Relaxed surfaces of AgLi3 (Fm-3m)

Miller indices refer to the conventional cell with roughly a = 6.5 Å. A slab's termination, or an adsorbate's site, needn't be the most stable one. Unless it was free, the lattice is the bulk crystal's, which may come from another functional.

A (100) slab (3 Ag and 9 Li atoms), relaxed in r2SCAN with the first 6 atoms held:
12
Lattice="4.5558 0 0 0 4.5558 0 0 0 22.4536" pbc="T T F"
Li 2.278 0 5.92
Li 0 2.278 5.92
Ag 2.278 2.278 7.525
Li 0 0 7.663
Li 2.278 0 9.171
Li 0 2.278 9.171
Ag 0 0 10.782
Li 2.278 2.278 10.782
Li 2.278 0 12.412
Li 0 2.278 12.412
Ag 2.278 2.278 13.831
Li 0 0 14.312

A (100) slab with H added as an adsorbate (6 Ag, 1 H and 18 Li atoms), relaxed in r2SCAN with the first 12 atoms held:
25
Lattice="4.5558 4.5558 0 -4.5558 4.5558 0 0 0 22.4536" pbc="T T F"
Li 0 0 5.642
Li 0 4.556 5.642
Ag -2.278 2.278 6.123
Ag 2.278 2.278 6.123
Li 0 2.278 7.542
Li -2.278 4.556 7.542
Li 2.278 4.556 7.542
Li 0 6.834 7.542
Ag 0 0 9.171
Li -2.278 2.278 9.171
Li 2.278 2.278 9.171
Ag 0 4.556 9.171
Li 0 2.316 10.808
Li -2.24 4.556 10.808
Li 2.24 4.556 10.808
Li 0 6.796 10.808
Li 0 0 12.361
Ag -2.278 2.278 12.454
Ag 2.278 2.278 12.454
Li 0 4.556 12.529
Li 0 2.06 14.086
Li -2.496 4.556 14.086
Li 2.496 4.556 14.086
Li 0 7.051 14.086
H 0 0 14.275

A (100) slab with H added as an adsorbate (6 Ag, 1 H and 18 Li atoms), relaxed in r2SCAN with the first 12 atoms held:
25
Lattice="4.5558 4.5558 0 -4.5558 4.5558 0 0 0 22.4536" pbc="T T F"
Li 0 0 5.642
Li 0 4.556 5.642
Ag -2.278 2.278 6.123
Ag 2.278 2.278 6.123
Li 0 2.278 7.542
Li -2.278 4.556 7.542
Li 2.278 4.556 7.542
Li 0 6.834 7.542
Ag 0 0 9.171
Li -2.278 2.278 9.171
Li 2.278 2.278 9.171
Ag 0 4.556 9.171
Li 0.002 2.278 10.81
Li -2.277 4.558 10.81
Li 2.279 4.553 10.808
Li -0.003 6.834 10.809
Li -0.001 0 12.285
Li 0.005 4.556 12.284
Ag -2.277 6.833 12.453
Ag 2.276 6.832 12.584
Li 0.131 2.278 14.105
Li 2.279 4.426 14.108
Li -2.276 4.686 14.105
Li -0.13 6.834 14.108
H -2.275 6.834 14.381

A (100) slab with S added as an adsorbate (6 Ag, 18 Li and 1 S atoms), relaxed in r2SCAN with the first 12 atoms held:
25
Lattice="4.5558 4.5558 0 -4.5558 4.5558 0 0 0 22.4536" pbc="T T F"
Li 0 0 5.642
Li 0 4.556 5.642
Ag -2.278 2.278 6.123
Ag 2.278 2.278 6.123
Li 0 2.278 7.542
Li -2.278 4.556 7.542
Li 2.278 4.556 7.542
Li 0 6.834 7.542
Ag 0 0 9.171
Li -2.278 2.278 9.171
Li 2.278 2.278 9.171
Ag 0 4.556 9.171
Li 0 2.276 10.791
Li -2.279 4.556 10.791
Li 2.279 4.556 10.791
Li 0 6.834 10.791
Ag -2.278 2.277 12.35
Ag 2.278 2.277 12.35
Li 0 4.554 12.406
Li 0 9.11 12.523
Li 0 2.186 14.21
Li -2.367 4.555 14.209
Li 2.367 4.555 14.209
Li 0 6.921 14.208
S 0 9.109 14.896
